Relaxed structures from a DFT study of a C vacancy near the interface of SiO2 on 4H-SiC(11-20)

They can include metastable forms and reference structures, such as a clean host or a free molecule. Learned potentials proposed many of the starting structures, and made any amorphous part.

A periodic cell (C79H4O57Si106, charge -3, net moment 1 μB), relaxed in r2SCAN:
246
Lattice="10.6618 0 0 0 10.0772 0 0.455 0.5969 26.1351" pbc="T T T"
C 8.088 2.111 0.521
Si 2.803 0.146 0.625
C 2.808 2.075 0.584
C 4.542 7.075 0.641
C 6.405 9.514 0.612
Si 8.098 0.201 0.722
Si 4.558 5.189 0.736
C 10.042 7.219 0.737
Si 6.335 7.62 0.672
Si 1.013 2.635 0.799
Si 6.31 2.715 0.794
C 0.924 4.531 0.783
C 6.325 4.588 0.823
Si 9.912 5.349 0.803
C 1.077 9.514 0.751
Si 1.171 7.671 0.899
Si 5.425 0.134 2.185
Si 0.118 0.168 2.238
Si 3.674 2.653 2.215
Si 9.011 2.724 2.16
C 3.675 4.543 2.238
C 7.272 7.097 2.21
Si 9.035 7.775 2.243
C 3.666 9.615 2.151
C 8.998 9.66 2.216
C 5.447 2.027 2.264
C 0.105 2.055 2.269
C 9.019 4.616 2.275
Si 1.91 5.165 2.305
Si 7.236 5.218 2.328
Si 3.721 7.727 2.265
C 1.978 7.036 2.37
C 2.78 2.054 3.741
C 8.122 2.082 3.726
C 4.628 7.074 3.735
C 0.985 9.613 3.747
C 6.342 9.609 3.711
Si 8.085 0.186 3.768
Si 6.324 2.648 3.818
Si 1.026 2.676 3.803
C 1.014 4.569 3.826
C 6.341 4.553 3.82
Si 4.572 5.214 3.788
Si 9.912 5.22 3.816
C 9.909 7.117 3.782
Si 1.043 7.74 3.842
Si 6.358 7.745 3.761
Si 2.846 10.147 3.876
Si 0.138 0.165 5.307
C 5.435 2.023 5.327
C 0.126 2.064 5.332
Si 3.677 2.673 5.297
Si 9.015 2.69 5.294
C 3.686 4.579 5.317
C 9.014 4.582 5.335
Si 7.231 5.208 5.337
Si 1.933 5.251 5.337
C 1.943 7.135 5.344
C 7.245 7.106 5.31
Si 9.012 7.743 5.315
Si 3.791 8.014 5.252
C 9.003 9.629 5.301
Si 5.198 10.064 5.361
Si 2.927 0.162 6.696
Si 8.11 0.169 6.838
C 8.122 2.067 6.841
Si 6.328 2.665 6.831
Si 4.574 5.235 6.841
Si 6.341 7.742 6.844
Si 1.051 7.76 6.843
C 1.032 9.634 6.847
C 2.783 2.101 6.856
Si 1.031 2.698 6.863
C 1.022 4.593 6.87
C 6.347 4.568 6.87
Si 9.917 5.226 6.852
C 4.591 7.101 6.852
C 9.918 7.119 6.854
C 6.373 9.612 6.877
Si 3.706 7.747 8.349
C 5.453 2.062 8.403
C 10.785 2.074 8.413
Si 3.67 2.692 8.363
Si 9.012 2.692 8.371
C 3.691 4.582 8.399
C 9.022 4.582 8.394
Si 1.922 5.221 8.389
Si 7.242 5.212 8.382
C 1.924 7.115 8.4
C 7.261 7.101 8.391
Si 9.027 7.742 8.376
C 3.691 9.62 8.415
C 9.029 9.628 8.391
Si 5.455 10.237 8.371
Si 0.152 10.255 8.365
C 2.787 2.063 9.918
C 8.119 2.07 9.93
Si 1.019 2.695 9.935
Si 6.339 2.687 9.922
C 1.03 4.585 9.948
C 6.36 4.577 9.941
Si 4.585 5.216 9.91
Si 9.919 5.216 9.909
C 4.594 7.105 9.912
C 9.929 7.11 9.927
Si 1.041 7.741 9.915
Si 6.367 7.734 9.903
C 1.02 9.629 9.941
C 6.353 9.622 9.943
Si 2.801 10.244 9.903
Si 8.127 10.248 9.907
Si 3.667 2.683 11.428
Si 3.709 7.724 11.421
Si 9.054 7.741 11.448
C 5.444 2.07 11.492
C 10.773 2.086 11.521
Si 9.003 2.695 11.451
C 3.698 4.567 11.469
C 9.036 4.583 11.461
Si 1.932 5.217 11.467
Si 7.257 5.211 11.453
C 1.933 7.11 11.467
C 7.285 7.107 11.452
C 3.679 9.61 11.484
C 9.013 9.627 11.464
Si 5.444 10.252 11.455
Si 10.789 10.262 11.463
C 2.735 2.039 12.928
C 4.652 7.041 12.912
Si 6.387 7.744 12.948
C 8.083 2.051 13.002
Si 6.328 2.69 13.033
C 6.379 4.574 13.028
Si 4.598 5.165 12.995
Si 9.951 5.235 12.962
C 9.957 7.117 13.011
Si 1.077 7.749 13.002
C 1.001 9.624 13.021
C 6.31 9.634 13.005
Si 2.769 10.235 12.996
Si 8.088 10.229 12.983
Si 1.018 2.728 13.057
C 1.082 4.627 13.057
Si 3.566 2.598 14.44
Si 8.972 2.735 14.439
Si 3.86 7.685 14.4
C 9.037 4.615 14.485
Si 7.284 5.304 14.494
C 2.076 7.21 14.54
C 7.265 7.164 14.509
Si 9.024 7.707 14.523
C 3.721 9.527 14.5
C 8.991 9.562 14.477
Si 10.7 10.22 14.51
C 5.355 2.043 14.573
C 10.715 2.04 14.593
C 3.725 4.503 14.597
Si 1.99 5.329 14.594
Si 5.452 10.224 14.582
H 8.498 9.938 15.38
H 2.881 2.095 15.648
O 4.758 7.266 15.749
O 0.962 5.061 15.836
O 3.067 9.472 15.841
O 5.477 2.701 15.892
O 6.437 5.015 15.871
Si 10.015 5.319 15.91
O 9.699 6.929 15.864
O 0.565 9.476 15.876
O 6.197 9.47 15.855
O 0.333 2.43 16.013
O 8.443 2.351 15.972
Si 4.988 4.291 15.982
Si 6.296 7.821 15.967
Si 1.783 8.409 15.957
Si 9.676 2.815 16.943
O 9.603 4.435 17.227
O 1.643 7.605 17.349
O 4.358 4.617 17.429
O 6.938 7.484 17.433
O 9.656 2.078 18.351
Si 1.722 7.792 18.942
Si 7.16 8.116 18.916
Si 4.55 4.279 18.984
O 8.602 8.873 18.984
O 3.298 8.049 19.213
O 5.855 9.054 19.15
O 3.961 2.828 19.296
O 6.117 4.293 19.354
O 0.623 8.915 19.358
O 3.726 10.442 19.613
O 1.399 6.466 19.826
Si 9.31 2.116 19.924
O 3.761 5.341 19.887
Si 4.404 9.025 19.858
Si 9.829 9.204 20.015
O 7.19 7.068 20.138
O 7.758 2.443 20.181
Si 3.294 1.742 20.259
O 1.698 1.964 20.266
O 9.689 0.661 20.467
O 10.172 3.209 20.736
Si 6.86 3.687 20.664
Si 2.471 5.701 20.787
Si 0.99 2.966 21.327
O 7.729 4.863 21.327
O 1.765 4.383 21.37
O 9.727 8.394 21.394
O 4.586 8.644 21.411
Si 7.165 6.349 21.593
O 5.772 3.253 21.745
O 3.717 1.771 21.809
O 3.007 6.616 22.009
O 5.641 6.354 22.143
Si 4.399 7.368 22.399
Si 4.994 2.206 22.692
O 8.102 7.01 22.719
O 1.009 2.3 22.799
Si 8.984 8.359 22.835
O 5.917 0.933 22.965
O 7.989 9.594 23.093
Si 7.2 0.666 23.935
O 8.071 2.039 23.918
O 4.394 7.888 23.905
O 4.519 2.906 24.04
O 10.03 3.763 24.036
O 10.126 8.282 23.969
Si 0.85 3.138 24.191
O 2.224 4.016 24.324
O 7.593 4.569 24.431
Si 8.636 3.306 24.777
Si 3.627 3.662 25.156
Si 3.951 8.355 25.396
Si 10.289 8.981 25.428
O 3.836 9.992 25.432
O 6.461 10.448 25.358
O 4.316 5.093 25.525
Si 7.758 5.785 25.533
O 7.445 7.408 25.455
O 0.944 9.965 25.519
O 9.122 10.112 25.504
O 0.746 2.462 25.648
H 6.01 2.884 25.747
O 9.373 5.634 25.689
O 2.458 7.743 25.693
H 1.909 5.53 26.053

A periodic cell (C79H4O57Si106, charge -1, net moment 1 μB), relaxed in r2SCAN:
246
Lattice="10.6618 0 0 0 10.0772 0 0.455 0.5969 26.1351" pbc="T T T"
C 8.1 2.115 0.524
Si 2.806 0.161 0.623
C 2.818 2.085 0.58
C 6.422 9.517 0.612
Si 8.12 0.21 0.719
Si 4.575 5.199 0.72
C 4.562 7.088 0.652
C 10.063 7.225 0.741
Si 6.358 7.621 0.666
Si 1.019 2.645 0.781
Si 6.324 2.72 0.775
C 0.938 4.541 0.784
C 6.338 4.593 0.817
Si 9.925 5.356 0.795
C 1.086 9.524 0.758
Si 1.186 7.681 0.894
Si 9.012 2.729 2.149
Si 5.44 0.138 2.158
Si 0.134 0.185 2.238
C 5.449 2.027 2.25
Si 3.689 2.683 2.178
C 3.689 4.559 2.228
C 7.299 7.088 2.211
Si 9.065 7.776 2.24
C 3.671 9.626 2.184
C 9.016 9.663 2.232
C 0.111 2.071 2.268
C 9.035 4.62 2.277
Si 1.921 5.179 2.294
Si 7.253 5.206 2.318
Si 3.735 7.723 2.257
C 1.998 7.049 2.373
C 2.769 2.128 3.716
C 8.118 2.078 3.726
C 4.655 7.055 3.734
Si 6.399 7.716 3.744
C 6.34 9.587 3.7
Si 2.834 0.247 3.794
Si 8.097 0.186 3.767
Si 6.315 2.625 3.804
Si 1.005 2.717 3.796
C 6.349 4.533 3.82
C 1.026 4.604 3.831
Si 4.589 5.185 3.776
Si 9.919 5.232 3.815
C 9.945 7.133 3.792
Si 1.081 7.758 3.837
C 1.041 9.637 3.774
Si 0.13 0.183 5.31
C 5.39 1.957 5.316
C 0.124 2.078 5.327
Si 3.666 2.685 5.293
Si 9.007 2.693 5.292
C 3.702 4.58 5.32
C 9.022 4.583 5.332
Si 7.24 5.192 5.337
Si 1.958 5.262 5.341
C 7.262 7.093 5.31
Si 9.031 7.74 5.317
Si 3.933 7.81 5.318
C 9.004 9.628 5.299
Si 5.218 9.979 5.264
C 2.029 7.2 5.352
Si 2.798 0.228 6.797
Si 8.092 0.165 6.827
C 8.11 2.058 6.832
Si 6.313 2.632 6.834
C 9.939 7.121 6.849
C 6.322 9.591 6.841
C 2.77 2.119 6.856
Si 1.009 2.72 6.864
C 6.353 4.537 6.863
C 1.031 4.614 6.865
Si 4.59 5.188 6.864
Si 9.917 5.226 6.857
C 4.629 7.052 6.891
Si 6.377 7.714 6.862
Si 1.066 7.762 6.861
C 1.01 9.64 6.854
C 5.445 2.051 8.402
C 10.777 2.08 8.407
Si 3.67 2.692 8.385
Si 9 2.689 8.377
C 3.69 4.574 8.406
C 9.025 4.577 8.39
Si 1.921 5.22 8.404
Si 7.247 5.192 8.39
C 1.929 7.115 8.405
C 7.274 7.087 8.392
Si 3.707 7.73 8.373
Si 9.038 7.734 8.384
C 3.675 9.617 8.384
C 9.004 9.622 8.379
Si 5.448 10.232 8.373
Si 10.784 10.262 8.385
C 2.78 2.058 9.916
C 8.113 2.066 9.927
Si 1.009 2.695 9.948
Si 6.335 2.682 9.934
C 1.03 4.582 9.947
C 6.359 4.571 9.939
Si 4.585 5.208 9.928
Si 9.917 5.211 9.92
C 4.595 7.102 9.913
C 9.93 7.107 9.926
Si 1.037 7.737 9.931
Si 6.372 7.724 9.913
C 1.005 9.628 9.936
C 6.342 9.614 9.927
Si 2.786 10.243 9.913
Si 8.116 10.246 9.914
Si 3.664 2.679 11.439
Si 3.706 7.717 11.434
C 5.44 2.065 11.489
C 10.769 2.083 11.518
Si 8.998 2.692 11.461
C 3.696 4.564 11.47
C 9.034 4.58 11.46
Si 1.93 5.213 11.479
Si 7.256 5.206 11.464
C 1.931 7.108 11.468
C 7.282 7.103 11.451
Si 9.052 7.737 11.459
C 3.673 9.605 11.469
C 9.004 9.624 11.459
Si 5.439 10.248 11.458
Si 10.779 10.261 11.475
C 2.732 2.036 12.927
C 4.649 7.037 12.912
C 8.081 2.048 13.001
Si 6.327 2.687 13.041
C 6.377 4.571 13.027
Si 4.596 5.16 13.009
Si 9.948 5.232 12.972
C 9.953 7.115 13.01
Si 1.073 7.746 13.014
Si 6.384 7.739 12.957
C 0.995 9.622 13.019
C 6.303 9.63 12.998
Si 2.763 10.233 12.997
Si 8.081 10.227 12.99
Si 1.015 2.726 13.066
C 1.079 4.624 13.057
Si 3.564 2.594 14.447
Si 8.97 2.732 14.446
Si 3.857 7.681 14.407
C 9.034 4.612 14.486
Si 7.283 5.301 14.502
C 2.073 7.208 14.541
C 7.261 7.161 14.51
Si 9.02 7.704 14.532
C 3.718 9.523 14.493
C 8.985 9.559 14.475
Si 10.695 10.218 14.518
C 5.353 2.039 14.574
C 10.714 2.038 14.595
C 3.722 4.499 14.6
Si 1.989 5.327 14.605
Si 5.447 10.221 14.587
H 8.492 9.936 15.379
H 2.872 2.084 15.647
O 4.756 7.262 15.749
O 0.958 5.056 15.837
O 3.059 9.476 15.825
O 6.196 9.466 15.849
O 5.47 2.694 15.89
O 6.433 5.008 15.871
Si 10.012 5.315 15.92
O 9.699 6.926 15.863
O 0.558 9.468 15.875
O 8.443 2.343 15.972
O 0.332 2.43 16.007
Si 4.985 4.286 15.996
Si 6.294 7.818 15.979
Si 1.78 8.407 15.966
Si 9.675 2.807 16.95
O 9.596 4.428 17.229
O 4.355 4.615 17.437
O 6.94 7.483 17.437
O 1.652 7.603 17.355
O 9.669 2.067 18.352
Si 7.169 8.118 18.922
Si 4.555 4.276 18.994
Si 1.735 7.79 18.952
O 8.616 8.865 18.98
O 3.315 8.032 19.214
O 5.865 9.06 19.151
O 3.995 2.811 19.294
O 6.123 4.312 19.361
O 0.64 8.919 19.361
O 3.711 10.428 19.62
O 1.405 6.47 19.841
Si 9.314 2.11 19.924
O 3.755 5.321 19.905
Si 4.412 9.021 19.856
Si 9.841 9.203 20.011
O 7.762 2.443 20.171
O 7.197 7.077 20.151
Si 3.301 1.739 20.253
O 1.709 1.985 20.257
O 9.69 0.657 20.473
O 10.171 3.204 20.742
Si 6.873 3.691 20.658
Si 2.471 5.702 20.802
Si 0.994 2.973 21.32
O 7.742 4.861 21.334
O 1.753 4.395 21.401
O 9.737 8.391 21.393
O 4.601 8.643 21.413
Si 7.179 6.346 21.597
O 3.721 1.772 21.808
O 5.794 3.248 21.751
O 3.02 6.614 22.027
O 5.659 6.353 22.165
Si 4.415 7.367 22.394
Si 5.002 2.205 22.678
O 8.117 7 22.735
O 1.017 2.297 22.798
Si 8.998 8.351 22.826
O 5.914 0.925 22.979
O 8.002 9.583 23.114
Si 7.203 0.659 23.925
O 8.082 2.028 23.927
O 4.417 7.899 23.91
O 4.532 2.903 24.04
O 10.041 3.77 24.044
O 10.14 8.28 23.972
Si 0.86 3.136 24.176
O 2.227 4.024 24.336
O 7.6 4.564 24.435
Si 8.647 3.302 24.758
Si 3.638 3.671 25.132
Si 3.973 8.362 25.386
Si 10.308 8.981 25.417
O 6.482 10.45 25.369
O 4.324 5.1 25.526
Si 7.774 5.79 25.516
O 7.458 7.413 25.459
O 0.966 9.966 25.53
O 3.865 10.001 25.465
O 9.148 10.112 25.522
O 0.756 2.463 25.645
H 6.018 2.883 25.736
O 9.385 5.646 25.688
O 2.484 7.752 25.704
H 1.92 5.536 26.05

A periodic cell (C79H4O57Si106), relaxed in r2SCAN:
246
Lattice="10.6618 0 0 0 10.0772 0 0.455 0.5969 26.1351" pbc="T T T"
C 8.096 2.109 0.527
C 2.818 2.079 0.605
C 6.404 9.513 0.619
Si 2.795 0.165 0.702
Si 8.108 0.207 0.717
Si 4.573 5.189 0.728
C 4.558 7.081 0.679
C 10.065 7.221 0.741
Si 6.351 7.614 0.667
Si 1.016 2.642 0.779
Si 6.322 2.715 0.773
C 0.939 4.538 0.784
C 6.336 4.587 0.818
Si 9.925 5.353 0.787
C 1.081 9.52 0.78
Si 1.184 7.676 0.9
Si 9.011 2.728 2.141
Si 5.434 0.138 2.183
Si 0.112 0.186 2.229
Si 3.688 2.674 2.191
C 3.687 4.552 2.243
C 7.302 7.081 2.208
Si 9.067 7.769 2.233
C 9.012 9.657 2.224
C 5.448 2.024 2.258
C 0.11 2.07 2.27
C 9.036 4.615 2.273
Si 1.917 5.174 2.294
Si 7.256 5.198 2.311
Si 3.728 7.716 2.283
C 3.657 9.624 2.333
C 1.994 7.043 2.382
C 2.763 2.116 3.74
C 8.123 2.075 3.725
C 4.667 7.057 3.747
Si 6.42 7.699 3.739
C 6.388 9.577 3.693
Si 8.128 0.187 3.756
Si 6.327 2.627 3.795
Si 0.992 2.718 3.802
C 6.353 4.529 3.821
C 1.025 4.6 3.832
Si 4.595 5.178 3.779
Si 9.915 5.225 3.811
C 9.938 7.123 3.791
Si 1.064 7.746 3.836
C 0.978 9.626 3.774
Si 2.701 0.256 3.911
Si 10.751 0.179 5.311
C 5.403 1.939 5.315
C 0.114 2.073 5.327
Si 3.669 2.688 5.295
Si 9.004 2.694 5.292
C 3.709 4.576 5.319
C 9.023 4.58 5.331
Si 7.245 5.185 5.335
Si 1.957 5.254 5.34
C 7.268 7.085 5.309
Si 9.034 7.732 5.316
Si 3.928 7.779 5.309
C 8.992 9.621 5.3
Si 5.455 10.01 5.281
C 2.028 7.201 5.351
Si 2.693 0.258 6.69
Si 8.129 0.166 6.843
C 2.765 2.122 6.84
C 8.116 2.056 6.834
Si 6.325 2.634 6.843
C 9.937 7.116 6.846
C 0.968 9.634 6.849
Si 0.998 2.725 6.86
C 6.357 4.536 6.859
C 1.03 4.614 6.861
Si 4.596 5.186 6.86
Si 9.915 5.223 6.857
C 4.64 7.062 6.872
Si 6.4 7.697 6.866
Si 1.056 7.755 6.863
C 6.382 9.579 6.856
Si 3.704 7.73 8.349
C 3.667 9.623 8.252
C 5.446 2.051 8.393
C 10.778 2.08 8.402
Si 3.672 2.692 8.378
Si 9.003 2.691 8.382
C 3.692 4.576 8.393
C 9.028 4.577 8.388
Si 1.92 5.22 8.404
Si 7.252 5.187 8.394
C 1.93 7.114 8.396
C 7.28 7.08 8.391
Si 9.044 7.729 8.389
C 9.011 9.619 8.386
Si 5.449 10.236 8.353
Si 10.776 10.263 8.394
C 2.781 2.059 9.897
C 8.113 2.066 9.922
Si 1.009 2.696 9.947
Si 6.336 2.683 9.935
C 1.032 4.583 9.942
C 6.358 4.572 9.934
Si 4.585 5.21 9.923
Si 9.919 5.21 9.922
C 4.592 7.108 9.89
C 9.933 7.106 9.923
Si 1.039 7.735 9.929
Si 6.371 7.723 9.91
C 1.01 9.628 9.921
C 6.333 9.613 9.906
Si 2.784 10.248 9.86
Si 8.112 10.247 9.914
Si 3.665 2.68 11.431
C 7.28 7.105 11.443
Si 3.705 7.717 11.42
C 3.673 9.606 11.416
Si 5.438 10.25 11.445
C 5.44 2.066 11.48
C 10.77 2.084 11.51
Si 8.998 2.693 11.462
C 3.696 4.565 11.46
C 9.034 4.581 11.456
Si 1.93 5.214 11.479
Si 7.256 5.207 11.464
C 1.931 7.108 11.46
Si 9.051 7.737 11.458
C 9.002 9.624 11.45
Si 10.78 10.262 11.47
C 2.733 2.038 12.912
C 4.647 7.039 12.897
C 8.081 2.05 12.996
Si 6.327 2.69 13.039
C 6.376 4.573 13.021
Si 4.595 5.161 13.006
Si 9.947 5.233 12.973
C 9.952 7.117 13.005
Si 1.072 7.746 13.012
Si 6.382 7.741 12.954
C 0.996 9.623 13.007
C 6.3 9.631 12.983
Si 2.762 10.235 12.967
Si 8.08 10.23 12.985
Si 1.015 2.728 13.064
C 1.079 4.625 13.052
Si 3.562 2.596 14.44
Si 8.97 2.733 14.446
Si 3.855 7.682 14.396
C 9.033 4.614 14.482
Si 7.282 5.303 14.502
C 2.072 7.209 14.534
C 7.258 7.163 14.506
Si 9.018 7.706 14.531
C 3.719 9.523 14.464
C 8.984 9.561 14.467
Si 10.695 10.22 14.514
C 5.351 2.041 14.568
C 10.716 2.039 14.592
C 3.721 4.501 14.594
Si 1.989 5.329 14.604
Si 5.444 10.223 14.577
H 8.493 9.94 15.372
H 2.861 2.084 15.633
O 4.753 7.268 15.737
O 0.957 5.058 15.833
O 3.046 9.493 15.786
O 6.193 9.469 15.837
O 5.464 2.694 15.884
O 6.43 5.009 15.866
Si 10.011 5.316 15.921
O 9.698 6.928 15.858
O 0.55 9.464 15.869
O 8.442 2.343 15.968
O 0.329 2.432 16.002
Si 4.983 4.286 15.998
Si 6.29 7.822 15.979
Si 1.78 8.411 15.96
Si 9.673 2.808 16.95
O 9.593 4.429 17.225
O 4.356 4.62 17.438
O 6.933 7.49 17.438
O 1.668 7.612 17.351
O 9.665 2.071 18.353
Si 7.169 8.123 18.927
Si 4.556 4.286 18.999
Si 1.742 7.797 18.952
O 8.618 8.865 18.979
O 3.322 8.041 19.215
O 5.869 9.068 19.158
O 3.989 2.825 19.299
O 6.125 4.312 19.364
O 0.64 8.923 19.354
O 3.718 10.439 19.621
O 1.415 6.481 19.847
Si 9.314 2.114 19.927
O 3.767 5.335 19.916
Si 4.415 9.031 19.86
Si 9.845 9.208 20.006
O 7.764 2.446 20.182
O 7.194 7.085 20.161
Si 3.3 1.747 20.253
O 1.708 1.99 20.258
O 9.693 0.66 20.473
O 10.171 3.211 20.744
Si 6.873 3.694 20.663
Si 2.479 5.713 20.811
Si 0.995 2.983 21.317
O 7.736 4.865 21.343
O 1.759 4.403 21.409
O 9.742 8.398 21.392
O 4.598 8.657 21.421
Si 7.181 6.354 21.606
O 3.717 1.78 21.812
O 5.798 3.251 21.765
O 3.028 6.62 22.044
O 5.668 6.378 22.197
Si 4.416 7.386 22.406
Si 5 2.203 22.677
O 8.135 6.992 22.744
O 1.016 2.302 22.796
Si 9.005 8.349 22.823
O 5.905 0.919 22.985
O 7.999 9.571 23.128
Si 7.196 0.651 23.922
O 8.082 2.015 23.933
O 4.413 7.938 23.924
O 10.152 8.287 23.971
O 4.534 2.886 24.053
O 10.041 3.768 24.057
Si 0.86 3.129 24.175
O 2.228 4.014 24.355
O 7.593 4.553 24.439
Si 8.643 3.294 24.752
Si 3.641 3.657 25.138
Si 3.979 8.364 25.41
Si 10.316 8.982 25.415
O 6.478 10.449 25.377
O 4.32 5.089 25.542
Si 7.767 5.786 25.509
O 7.442 7.408 25.463
O 0.98 9.964 25.545
O 9.148 10.103 25.536
O 0.757 2.453 25.649
O 3.904 10 25.581
H 6.01 2.871 25.742
O 9.378 5.65 25.687
O 2.486 7.758 25.715
H 1.923 5.53 26.049

A periodic cell (C79H4O57Si106, charge +3, net moment 1 μB), relaxed in r2SCAN:
246
Lattice="10.6618 0 0 0 10.0772 0 0.455 0.5969 26.1351" pbc="T T T"
C 8.106 2.122 0.512
Si 2.793 0.178 0.581
C 2.828 2.089 0.573
Si 6.344 7.633 0.643
C 6.418 9.528 0.6
Si 8.12 0.227 0.691
Si 1.02 2.648 0.74
Si 6.337 2.737 0.736
Si 4.577 5.197 0.693
C 4.552 7.087 0.655
C 10.05 7.231 0.734
C 1.083 9.524 0.743
C 0.933 4.542 0.765
C 6.339 4.607 0.796
Si 9.919 5.364 0.76
Si 1.171 7.677 0.867
Si 5.456 0.168 2.131
Si 3.71 2.684 2.147
Si 9.017 2.742 2.11
Si 0.115 0.192 2.192
C 5.464 2.049 2.242
C 3.684 4.564 2.23
C 7.268 7.118 2.216
Si 3.712 7.711 2.223
Si 9.048 7.777 2.216
C 3.684 9.618 2.194
C 9.009 9.665 2.228
C 0.121 2.069 2.251
C 9.027 4.63 2.256
Si 1.908 5.171 2.264
Si 7.25 5.232 2.281
C 1.982 7.042 2.363
Si 2.735 0.227 3.612
C 2.795 2.07 3.734
C 8.132 2.099 3.714
C 6.341 9.617 3.716
Si 8.139 0.213 3.751
Si 0.991 2.697 3.782
Si 6.354 2.694 3.752
C 1.017 4.574 3.809
C 6.348 4.583 3.804
Si 4.578 5.187 3.763
Si 9.903 5.222 3.79
C 4.613 7.121 3.767
C 9.917 7.125 3.779
Si 1.032 7.718 3.8
Si 6.394 7.731 3.753
C 1.031 9.612 3.772
Si 0.126 0.187 5.301
Si 5.559 0.206 5.275
C 0.124 2.07 5.32
C 5.456 2.062 5.309
Si 3.683 2.689 5.282
Si 9.008 2.708 5.283
C 3.687 4.576 5.313
C 9.018 4.591 5.325
Si 1.906 5.192 5.33
Si 7.244 5.214 5.325
C 1.919 7.121 5.345
C 7.255 7.112 5.307
Si 3.705 7.575 5.306
Si 9.029 7.739 5.31
C 9.013 9.633 5.297
Si 8.139 0.188 6.836
C 2.798 2.066 6.827
C 8.123 2.076 6.835
C 4.588 7.117 6.849
Si 6.375 7.725 6.841
C 1.025 9.616 6.836
C 6.335 9.616 6.83
Si 2.746 0.213 6.935
Si 0.999 2.699 6.857
Si 6.352 2.697 6.864
C 1.024 4.585 6.869
C 6.352 4.584 6.862
Si 4.58 5.192 6.857
Si 9.904 5.217 6.859
C 9.916 7.115 6.852
Si 1.024 7.725 6.88
C 5.459 2.07 8.397
C 10.787 2.075 8.404
Si 3.689 2.697 8.389
Si 9.009 2.701 8.389
C 3.688 4.583 8.391
C 9.021 4.587 8.394
Si 1.91 5.212 8.412
Si 7.247 5.215 8.4
C 1.918 7.11 8.404
C 7.249 7.111 8.381
Si 3.688 7.721 8.393
Si 9.027 7.733 8.393
C 3.694 9.613 8.372
C 9.011 9.625 8.378
Si 5.468 10.259 8.39
Si 10.784 10.264 8.406
C 2.784 2.067 9.905
C 8.12 2.073 9.93
Si 6.349 2.699 9.943
C 1.027 4.586 9.948
C 6.359 4.584 9.939
Si 4.585 5.213 9.936
Si 9.914 5.218 9.932
C 4.591 7.106 9.906
C 9.92 7.113 9.927
Si 1.028 7.735 9.945
Si 6.368 7.732 9.924
C 1.011 9.63 9.934
C 6.348 9.623 9.922
Si 2.781 10.256 9.938
Si 8.126 10.256 9.93
Si 1.007 2.703 9.958
Si 3.664 2.696 11.437
Si 3.701 7.719 11.443
C 5.438 2.07 11.484
C 10.771 2.09 11.521
Si 8.999 2.703 11.473
C 3.695 4.574 11.469
C 9.034 4.587 11.467
Si 1.926 5.222 11.489
Si 7.261 5.215 11.472
C 1.929 7.115 11.47
C 7.28 7.109 11.451
Si 9.053 7.741 11.475
C 3.68 9.611 11.462
C 9.008 9.63 11.462
Si 5.446 10.253 11.467
Si 10.781 10.268 11.491
C 2.738 2.048 12.919
C 4.65 7.051 12.915
C 8.071 2.05 13.018
Si 6.331 2.704 13.007
C 6.372 4.571 13.032
Si 4.597 5.173 13.014
Si 9.95 5.243 12.99
C 9.955 7.125 13.017
Si 6.392 7.735 12.973
Si 1.073 7.758 13.027
C 1.001 9.633 13.021
C 6.312 9.63 12.998
Si 2.763 10.248 13
Si 8.093 10.229 13.006
Si 1.007 2.743 13.077
C 1.083 4.636 13.061
Si 3.53 2.632 14.443
Si 3.874 7.679 14.432
Si 8.974 2.743 14.469
C 9.042 4.619 14.494
Si 7.299 5.297 14.515
C 2.086 7.234 14.546
C 7.262 7.153 14.521
C 3.717 9.556 14.516
C 8.99 9.563 14.486
Si 10.699 10.23 14.534
C 5.357 2.023 14.638
C 10.721 2.047 14.598
C 3.727 4.51 14.603
Si 1.986 5.347 14.617
Si 9.025 7.706 14.554
Si 5.5 10.192 14.607
H 8.505 9.945 15.393
H 2.875 2.089 15.648
O 0.965 5.074 15.842
O 4.766 7.253 15.758
O 3.07 9.502 15.809
O 5.499 2.678 15.858
O 6.441 4.962 15.869
Si 10.017 5.32 15.95
O 9.71 6.932 15.869
O 6.218 9.444 15.864
O 0.573 9.488 15.881
O 8.449 2.342 15.979
O 0.335 2.449 15.995
Si 4.967 4.32 16.017
Si 6.312 7.795 16.018
Si 1.782 8.421 15.999
Si 9.683 2.801 16.974
O 9.599 4.423 17.238
O 4.333 4.584 17.444
O 1.672 7.603 17.361
O 6.956 7.439 17.451
O 9.692 2.041 18.354
Si 7.176 8.098 18.945
Si 4.547 4.255 19.021
Si 1.738 7.777 18.977
O 8.62 8.844 18.968
O 5.862 9.031 19.129
O 3.321 8.005 19.221
O 4.002 2.781 19.282
O 6.12 4.309 19.351
O 0.639 8.906 19.359
O 3.713 10.404 19.622
O 1.397 6.452 19.848
Si 9.312 2.085 19.929
O 3.742 5.298 19.918
Si 4.419 8.999 19.857
Si 9.839 9.184 20.007
O 7.758 2.428 20.139
Si 3.293 1.716 20.243
O 1.704 1.975 20.238
O 7.199 7.07 20.179
O 9.68 0.633 20.481
Si 6.879 3.676 20.64
O 10.16 3.184 20.747
Si 2.457 5.684 20.817
Si 0.989 2.957 21.304
O 7.747 4.835 21.337
O 1.742 4.379 21.424
O 9.719 8.362 21.385
O 4.623 8.619 21.413
Si 7.181 6.316 21.611
O 5.801 3.226 21.736
O 3.703 1.767 21.805
O 3.019 6.597 22.039
O 5.662 6.318 22.188
Si 4.421 7.34 22.38
Si 4.995 2.192 22.649
O 1.013 2.271 22.789
O 8.114 6.965 22.768
Si 8.989 8.322 22.812
O 5.892 0.905 22.98
O 7.996 9.552 23.142
Si 7.19 0.647 23.897
O 8.079 2.01 23.921
O 4.429 7.882 23.908
O 4.545 2.891 24.033
O 10.046 3.775 24.045
O 10.14 8.262 23.964
Si 0.858 3.119 24.145
O 2.218 4.018 24.343
O 7.585 4.553 24.427
Si 8.644 3.298 24.709
Si 3.643 3.673 25.088
Si 3.968 8.348 25.358
Si 10.307 8.977 25.383
O 6.479 10.476 25.377
O 4.314 5.1 25.524
Si 7.771 5.803 25.47
O 7.45 7.428 25.461
O 0.983 9.947 25.52
O 3.885 9.991 25.484
O 9.166 10.118 25.529
O 0.76 2.445 25.631
H 6.009 2.877 25.726
O 9.377 5.662 25.665
O 2.482 7.743 25.703
H 1.913 5.533 26.026
